Relaxed structures: amorphous Ga39In34Sn27 oxide

A learned potential made each cell by melting and quenching, and DFT then relaxed it at 0 K.

A cell of the glass, with its volume free (Ga15In13O62Sn10), relaxed in r2SCAN+rVV10:
100
Lattice="10.7419 0 0 0 10.7419 0 0 0 10.7419" pbc="T T T"
O 1.324 3.484 0.025
O 0.985 8.589 0.144
O 8.916 1.413 0.467
Ga 4.348 0.405 0.744
O 3.948 3.477 0.744
O 8.655 4.022 0.715
O 0.645 6.023 0.883
Sn 7.353 2.491 1.023
O 8.943 9.015 1.006
In 7.826 5.839 1.103
In 2.326 4.881 1.25
O 3.441 6.659 1.21
O 3.541 9.465 1.212
O 0.607 0.328 1.366
O 5.939 1.086 1.644
In 10.539 7.769 1.787
In 9.345 0.021 2
In 4.8 8.011 2.132
O 6.279 3.795 2.153
O 3.496 1.202 2.298
O 6.539 6.955 2.297
Ga 4.481 2.849 2.432
O 9.202 6.454 2.716
In 2.039 10.552 2.848
O 1.291 8.575 2.992
O 3.302 4.295 3.148
O 8.049 1.211 3.24
O 5.874 9.451 3.336
Ga 6.246 0.556 3.531
O 9.209 9.201 3.534
O 8.65 3.769 3.553
In 7.648 7.886 3.8
O 0.29 3.384 3.944
O 1.166 5.855 3.961
O 5.424 2.483 4.065
Sn 9.925 5.211 4.148
O 3.846 7.325 4.093
O 0.341 0.435 4.157
Ga 6.909 3.675 4.159
Ga 4.193 5.524 4.299
Ga 1.934 3.923 4.55
Sn 9.393 2.03 4.729
O 5.925 5.167 4.725
Sn 1.828 7.665 4.678
O 2.787 2.236 4.966
O 2.743 9.724 4.962
Ga 10.115 9.741 5.063
O 8.399 6.317 5.226
O 5.517 0.383 5.314
In 4.785 9.164 5.422
O 6.441 7.959 5.572
O 0.017 8.057 5.641
O 8.911 0.233 5.738
O 7.794 2.894 5.74
O 3.142 4.869 5.692
In 1.654 0.811 5.937
Sn 4.55 2.023 5.91
O 10.448 4.975 6.12
Ga 6.55 6.206 6.126
O 10.721 2.115 6.34
O 2.305 7.318 6.675
O 0.509 10.184 6.932
O 5.375 3.307 7.073
In 9.397 6.44 7.135
Ga 10.617 3.669 7.419
O 4.892 6.331 7.4
O 3.233 1.27 7.491
Ga 1.083 8.51 7.498
O 4.913 9.573 7.517
Sn 3.008 5.517 7.628
In 9.568 0.661 7.742
O 1.744 3.817 7.699
O 7.434 5.987 7.759
In 7.152 2.718 7.863
O 7.468 0.663 8.063
O 9.168 2.719 8.347
O 10.463 7.643 8.433
Ga 6.376 10.109 8.581
Ga 3.73 10.552 8.605
O 10.236 4.897 8.837
Sn 6.042 6.977 8.942
O 2.253 9.389 8.877
O 3.804 4.184 9.04
O 7.332 8.567 8.999
O 0.632 1.534 9.102
Sn 2.404 2.668 9.262
O 2.106 6.436 9.258
O 9.89 10.101 9.361
O 5.176 0.099 9.805
Ga 0.16 6.271 9.836
O 4.739 8.078 9.923
Ga 8.978 8.602 9.941
O 6.452 2.848 9.954
O 2.862 0.875 10.209
Sn 0.93 10.563 10.207
In 10.057 3.081 10.291
Ga 5.176 4.126 10.28
O 6.18 5.663 10.416
O 9.102 6.814 10.438
Sn 2.85 7.918 10.487

A cell of the glass, with its volume free (Ga15In13O62Sn10), relaxed in r2SCAN+rVV10:
100
Lattice="10.8035 0 0 0 10.8035 0 0 0 10.8035" pbc="T T T"
In 8.029 1.793 0.15
O 4.436 8.829 0.247
Sn 1.216 2.236 0.349
O 9.808 2.802 0.321
O 3.217 2.905 0.304
O 8.265 5.672 0.452
O 2.824 6.245 0.642
O 9.724 8.446 0.554
O 5.847 3.747 0.653
O 3.484 0.36 0.893
Sn 4.891 1.82 0.907
Sn 10.021 4.663 1.029
O 1.643 8.9 1.026
In 10.51 10.347 1.197
In 4.667 7.186 1.394
Sn 8.179 7.686 1.615
O 6.668 1.333 1.734
O 0.952 3.739 1.693
O 0.13 6.304 1.755
O 1.066 1.063 1.998
In 6.683 4.701 2.322
O 6.532 6.81 2.272
O 9.212 0.871 2.386
In 2.006 5.375 2.41
Ga 2.751 0.666 2.649
O 4.361 5.55 2.7
O 8.757 4.503 2.817
O 7.768 9.309 2.823
O 4.185 1.791 2.907
Ga 1.624 8.686 2.891
Ga 7.567 0.336 2.986
O 0.05 9.541 3.181
O 8.993 7.18 3.483
O 2.965 9.854 3.538
O 2.142 7.107 3.623
In 10.505 0.751 4.017
O 6 3.636 3.993
O 2.7 4.052 3.981
Sn 9.309 5.441 4.537
Ga 8.651 8.737 4.492
O 1.796 1.198 4.591
Sn 4.348 5.066 4.618
O 6.983 0.803 4.677
In 5.105 1.636 4.738
O 10.254 2.682 4.729
O 0.477 5.284 4.771
Sn 1.246 3.265 5.057
O 9.494 10.221 5.297
Ga 2.489 10.376 5.324
Ga 1.595 6.778 5.399
O 6.049 5.721 5.561
O 7.214 8.977 5.681
Ga 6.578 3.875 5.794
O 8.355 4.207 5.884
O 1.847 8.726 5.865
O 4.084 0.278 6.024
O 4.585 3.471 5.963
O 3.283 6.111 5.992
O 9.088 6.915 5.994
In 7.98 0.126 6.562
In 6.766 7.3 6.69
O 6.857 2.292 6.948
O 1.849 3.522 6.907
O 0.947 6.719 7.195
O 1.636 0.195 7.379
O 9.466 1.571 7.533
Ga 8.8 3.248 7.506
Ga 3.616 3.758 7.529
In 0.737 8.849 7.636
O 10.115 4.552 7.697
Ga 9.675 6.341 7.678
Ga 3.412 0.578 7.756
In 3.166 6.986 7.947
O 5.101 7.761 7.975
O 10.011 10.069 8.141
O 7.763 6.27 8.237
O 4.068 2.154 8.333
O 7.199 9.81 8.349
Ga 0.194 0.901 8.492
Ga 0.935 4.32 8.549
Ga 5.972 2.487 8.599
O 5.361 4.295 8.616
O 2.792 5.025 8.712
O 10.034 7.641 8.945
O 3.99 10.219 9.026
O 0.948 2.56 9.182
O 7.785 3.401 9.194
O 2.078 8.296 9.245
Sn 5.612 9.066 9.441
Sn 8.809 9.181 9.533
Sn 6.962 5.217 9.718
O 6.083 1.335 10.036
O 0.332 5.235 10.095
O 1.077 0.248 10.219
O 5.413 6.255 10.413
O 9.075 0.103 10.5
In 3.962 4.722 10.484
Ga 2.775 9.809 10.54
O 7.213 8.434 10.595
In 0.823 7.196 10.717

A cell of the glass, with its volume free (Ga15In13O64Sn11), relaxed in r2SCAN+rVV10:
103
Lattice="10.8584 0 0 0 10.8584 0 0 0 10.8584" pbc="T T T"
O 4.856 4.322 0.097
O 7.797 4.095 0.205
In 3.539 2.626 0.361
O 1.057 7.863 0.425
In 6.573 8.219 0.368
O 8.87 8.38 0.5
Ga 8.969 10.262 0.536
O 10.748 10.646 0.633
O 7.129 10.238 0.746
O 10.34 5.864 1.046
O 6.19 1.944 1.056
O 2.273 4.157 1.079
O 10.411 2.821 1.278
Ga 6.354 4.657 1.3
Sn 1.75 10.671 1.288
Ga 3.586 5.456 1.354
O 6.866 6.478 1.448
In 8.314 2.485 1.53
Ga 0.489 4.315 1.621
O 5.04 8.997 1.6
O 3.625 1.019 1.838
In 5.626 0.124 2.008
In 8.687 6.202 2.458
In 0.969 7.167 2.494
O 4.846 4.74 2.559
O 3.024 6.75 2.59
O 1.275 1.264 2.652
O 7.689 4.166 2.744
Ga 3.846 8.384 2.781
O 2.143 9.253 2.799
O 8.752 1.172 3.149
O 0.953 5.049 3.252
O 10.033 7.514 3.335
Ga 2.915 1.55 3.527
Ga 10.536 1.148 3.631
O 10.779 10.173 3.832
O 5.545 0.599 3.992
O 7.35 9.175 4.066
O 2.942 3.173 4.302
O 4.64 8.66 4.42
Sn 4.319 4.708 4.502
O 7.811 6.323 4.483
O 9.726 4.585 4.654
In 9.313 8.958 4.677
Ga 1.532 9.817 4.716
O 2.948 0.191 4.792
In 7.484 0.571 4.84
Sn 7.761 4.19 4.808
Ga 6.476 7.692 4.855
O 5.84 3.58 5.021
O 0.364 2.119 5.072
Sn 1.104 4.155 5.091
O 5.253 6.323 5.324
Ga 4.626 10.402 5.335
O 2.757 5.446 5.446
O 1.77 8.158 5.608
O 7.966 2.424 5.748
Ga 9.569 5.995 5.915
O 8.835 10.483 6.091
In 3.625 7.35 6.182
O 9.859 7.773 6.311
O 0.679 10.346 6.379
O 0.395 5.495 6.497
O 5.893 0.452 6.555
O 6.982 8.063 6.682
Ga 0.847 1.334 6.798
In 6.168 2.554 6.907
O 4.394 9.261 6.866
O 1.515 3.196 7.01
O 8.165 5.198 6.954
Sn 0.622 8.518 7.315
O 4.577 3.839 7.448
O 2.647 1.045 7.556
Sn 6.131 9.556 7.868
Ga 9.297 10.604 7.867
Ga 3.148 2.803 7.982
Ga 7.368 6.8 8.018
O 10.491 1.123 8.229
O 3.57 6.791 8.231
In 0.846 4.79 8.357
O 2.18 9.216 8.486
O 7.249 2.64 8.654
O 10.129 9.07 8.75
O 7.661 10.585 8.683
O 6.425 5.397 8.852
O 0.866 6.897 8.87
Sn 8.232 4.324 9.131
Sn 4.471 5.213 9.104
Sn 3.211 0.053 9.198
O 8.889 6.328 9.156
O 6.474 8.023 9.189
O 10.189 3.767 9.319
O 2.654 4.171 9.252
O 4.281 1.894 9.424
O 5.135 10.376 9.423
Sn 2.564 7.828 9.88
In 6.615 1.113 9.981
In 10.681 1.821 10.223
Sn 10.19 7.413 10.247
O 1.905 1.255 10.51
O 8.724 1.182 10.711
O 3.882 6.623 10.754
O 2.955 9.684 10.854

A cell of the glass, with its volume free (Ga15In13O62Sn10), relaxed in r2SCAN+rVV10:
100
Lattice="10.7252 0 0 0 10.7252 0 0 0 10.7252" pbc="T T T"
O 4.105 3.911 0.076
O 9.715 2.799 0.216
In 2.524 0.553 0.259
O 8.668 0.05 0.391
O 9.836 5.846 0.473
O 3.018 9.174 0.488
Sn 5.199 2.33 0.806
O 1.238 4.149 0.755
Ga 10.186 1.003 0.912
In 2.944 5.385 1.123
O 8.163 8.29 1.063
O 1.537 7.103 1.438
Ga 6.292 7.328 1.422
Sn 10.07 7.587 1.542
O 5.738 9.14 1.525
O 1.16 1.33 1.586
Ga 7.455 10.091 1.762
Sn 10.349 4.401 1.906
O 6.369 0.864 2.025
O 3.828 1.464 2.026
O 6.164 3.568 2.051
O 4.477 6.618 2.071
O 9.23 1.121 2.59
In 3.233 8.317 2.573
O 10.667 9.008 2.849
O 8.775 3.937 2.989
O 3.171 4.306 2.984
O 10.048 6.165 3.015
O 7.006 6.694 2.981
In 2.254 2.208 3.217
Ga 4.917 0.296 3.321
In 7.455 2.319 3.282
In 5.306 4.982 3.288
O 0.629 3.551 3.489
O 8.036 9.626 3.525
O 3.087 10.211 3.453
Sn 9.797 10.538 4.026
O 2.344 7.231 4.071
O 5.698 1.709 4.333
Ga 8.673 5.314 4.336
O 5.426 9.451 4.288
Sn 6.974 8.116 4.443
O 0.662 1.04 4.454
In 0.309 7.533 4.472
O 6.956 4.644 4.628
In 2.554 5.294 4.842
Ga 10.474 2.738 4.915
O 8.829 1.689 5.117
O 8.799 7.105 5.082
O 3.102 1.631 5.3
O 4.403 4.398 5.263
O 0.585 5.687 5.316
In 2.032 10.229 5.295
O 5.516 7.033 5.437
O 10.687 9.348 5.475
Ga 4.943 2.197 5.941
O 9.324 4.152 5.867
Sn 5.942 5.22 6.308
O 3.061 8.67 6.255
O 7.329 8.967 6.312
O 0.91 3.243 6.359
In 5.138 9.212 6.436
Ga 8.206 2.771 6.561
O 6.434 3.185 6.777
O 5.267 0.529 6.922
Ga 0.231 4.982 6.979
Sn 8.707 7.745 7.093
O 1.497 0.283 7.228
Sn 2.255 2.073 7.174
O 2.382 5.549 7.234
O 7.464 6.085 7.286
O 4.029 2.827 7.532
O 10.256 6.611 7.753
Sn 2.98 7.387 7.843
O 5.077 5.559 8.125
O 9.535 9.494 8.101
O 8.406 1.971 8.22
O 4.651 8.371 8.329
Ga 0.529 10.073 8.483
In 6.296 1.038 8.587
O 10.427 4.307 8.721
O 1.693 8.643 8.74
In 3.523 4.403 8.862
O 2.053 2.704 9.124
Ga 6.619 6.168 9.058
O 8.237 7.4 9.158
Ga 9.461 5.851 9.368
O 6.806 9.891 9.364
O 7.856 4.849 9.643
Ga 8.246 3.073 9.719
O 2.734 6.411 9.783
Sn 8.636 9.209 9.903
O 0.575 0.459 9.981
Ga 0.581 3.289 9.972
O 4.469 0.739 10.19
O 6.631 2.331 10.154
In 4.999 9.189 10.22
O 5.803 7.061 10.431
Ga 1.713 7.937 10.481
O 10.561 8.506 10.563

A cell of the glass, with its volume free (Ga15In13O64Sn11), relaxed in r2SCAN+rVV10:
103
Lattice="10.8669 0 0 0 10.8669 0 0 0 10.8669" pbc="T T T"
In 9.702 0.255 0.083
Sn 4.727 2.978 0.083
O 5.432 5.009 0.104
O 9.84 6.223 0.058
O 5.822 9.692 0.089
In 0.876 7.354 0.162
O 3.747 1.118 0.274
O 3.003 3.97 0.401
Ga 7.362 8.832 0.52
O 10.753 3.553 0.672
Ga 1.997 0.621 0.859
Sn 4.073 9.322 0.943
Sn 3.706 5.83 1.001
O 7.42 7.124 1.231
O 7.771 4.389 1.39
In 6.381 0.719 1.526
O 8.542 1.505 1.47
Ga 1.553 3.758 1.576
O 2.221 9.762 1.642
O 1.721 5.797 1.67
O 4.419 7.526 1.839
O 1.564 1.926 2.014
O 5.377 2.55 2.029
O 0.058 7.918 1.964
O 7.712 9.928 2.004
O 10.482 10.528 1.961
Sn 9.348 3.257 2.135
In 9.233 6.805 2.158
O 4.888 10.456 2.495
O 4.393 4.902 2.707
Sn 6.234 4.078 2.939
Ga 0.827 9.378 2.906
O 9.949 5.003 3.083
Sn 8.963 0.211 3.151
O 1.616 3.927 3.536
O 10.101 1.992 3.574
O 7.935 3.385 3.728
O 6.783 5.814 3.791
In 1.12 6.01 3.791
Ga 1.151 1.845 3.898
In 5.027 7.029 3.931
O 7.136 0.697 4.03
Ga 5.45 10.19 4.221
O 0.955 10.808 4.212
O 3.086 1.906 4.311
O 9.133 6.933 4.347
O 1.208 8.042 4.266
Sn 3.493 3.921 4.437
Ga 8.538 5.154 4.517
O 4.022 8.765 4.516
O 9.392 9.687 4.562
O 3.26 5.984 4.692
O 6.486 8.66 4.798
O 5.438 3.597 4.969
In 7.711 2.168 5.478
Ga 2.575 8.343 5.506
Sn 8.291 8.244 5.559
O 4.957 0.187 5.812
O 0.46 5.296 5.778
O 0.976 1.998 5.937
Sn 10.813 10.301 5.932
O 8.72 4.115 6.039
In 2.92 0.828 6.092
O 9.257 0.959 6.233
O 1.913 9.843 6.405
O 3.108 3.693 6.475
O 7.463 6.469 6.632
O 10.197 8.312 6.604
Sn 1.146 3.752 6.924
Ga 0.37 6.742 6.97
O 2.108 7.289 6.956
In 5.062 3.528 7.23
In 5.772 9.716 7.159
O 7.776 9.129 7.31
O 6.868 2.512 7.366
Ga 8.462 5.122 7.524
O 4.77 7.996 7.637
Ga 9.888 1.431 7.899
Ga 6.174 6.87 7.912
O 10.78 10.662 7.937
O 5.047 5.4 8.099
O 9.874 6.221 8.144
O 2.616 0.705 8.157
O 10.585 3.11 8.203
In 3.237 6.428 8.397
O 1.459 5.085 8.494
O 5.721 0.198 8.661
In 9.316 8.348 8.673
Ga 1.504 10.153 8.947
Ga 6.956 1.554 8.967
O 4.436 2.595 8.996
O 8.19 4.431 9.24
Ga 4.03 0.608 9.319
O 8.734 1.193 9.297
O 0.577 8.461 9.298
O 7.238 7.166 9.404
In 10.474 4.614 9.703
O 3.219 9.758 9.937
O 0.813 0.45 10.334
O 2.931 6.955 10.385
O 8.829 9.316 10.391
O 6.46 1.988 10.664
Sn 7.398 5.615 10.689

A cell of the glass, with its volume free (Ga15In13O62Sn10), relaxed in r2SCAN+rVV10:
100
Lattice="10.8039 0 0 0 10.8039 0 0 0 10.8039" pbc="T T T"
O 0.376 1.877 0.127
Sn 6.699 3.912 0.104
O 6.124 5.76 0.228
O 3.602 1.232 0.622
Sn 9.822 3.368 0.666
O 2.857 3.938 0.655
O 1.261 9.731 0.661
In 3.284 9.904 0.682
Sn 7.492 10.314 0.759
O 9.348 7.174 0.986
O 1.125 6.882 1.214
O 6.826 8.491 1.167
O 8.257 4.484 1.373
O 3.83 6.509 1.533
O 9.514 10.107 1.462
O 5.724 3.119 1.701
Ga 3.829 2.754 1.863
O 9.041 2.104 2.067
O 0.445 4.16 2.075
Sn 2.179 5.434 2.111
In 0.131 8.477 2.097
O 6.572 0.497 2.231
Ga 8.617 6.106 2.286
O 4.275 9.553 2.444
In 5.358 7.631 2.455
Ga 10.03 0.693 2.853
In 7.193 2.383 3.046
O 3.312 4.121 3.174
O 7.057 6.537 3.153
O 0.597 10.219 3.32
O 3.694 1.594 3.421
Sn 5.043 0.055 3.742
Ga 10.549 3.695 3.72
O 9.522 5.385 3.721
O 0.251 1.938 3.823
O 1.851 6.372 4.001
O 10.148 7.978 4.045
O 8.867 0.099 4.201
O 4.468 7.687 4.336
In 1.844 0.676 4.579
O 6.263 1.411 4.715
O 7.656 3.584 4.696
O 6.307 9.604 4.762
Ga 10.078 9.633 4.901
In 3.773 3.353 5.034
In 7.458 5.657 4.985
Ga 3.478 6.297 5.045
Sn 0.052 6.412 5.143
O 0.309 4.386 5.3
O 5.114 5.177 5.297
O 3.661 10.561 5.353
Ga 7.555 10.782 5.555
Ga 5.26 8.447 5.852
O 0.614 10.37 5.932
O 2.229 2.227 5.953
Ga 6.758 2.814 6.182
O 2.667 4.947 6.321
O 9.137 6.304 6.269
O 6.66 7.213 6.324
O 8.831 9.516 6.387
O 4.964 2.858 6.642
O 0.995 7.623 6.581
O 3.867 7.15 6.782
O 7.58 1.298 6.928
Sn 1.126 3.562 6.966
O 7.137 4.497 7.202
Ga 3.788 10.662 7.222
Sn 5.458 5.804 7.304
O 5.358 9.617 7.355
O 10.041 2.936 7.452
Ga 2.16 6.395 7.566
In 8.357 7.895 7.556
Sn 0.762 9.444 7.668
O 0.507 5.327 7.783
In 9.191 4.757 7.924
O 2.59 9.7 8.191
Ga 4.136 3.082 8.294
In 8.952 1.475 8.432
O 10.794 0.378 8.536
O 4.07 1.173 8.467
O 2.245 3.082 8.618
O 4.295 4.92 8.64
O 5.828 7.084 8.853
O 8.97 6.422 9.1
Ga 5.703 9.033 9.099
O 10.612 8.677 9.298
O 7.622 8.901 9.257
O 2.22 6.695 9.369
O 5.539 2.864 9.689
O 8.394 3.282 9.859
Ga 4.885 1.208 10.108
In 0.212 6.647 10.076
In 4.136 6.477 10.229
O 6.024 10.65 10.203
O 8.702 0.546 10.272
Ga 1.594 3.237 10.306
O 0.154 4.478 10.252
O 4.324 8.614 10.312
In 7.575 7.174 10.486
Sn 10.619 10.631 10.455
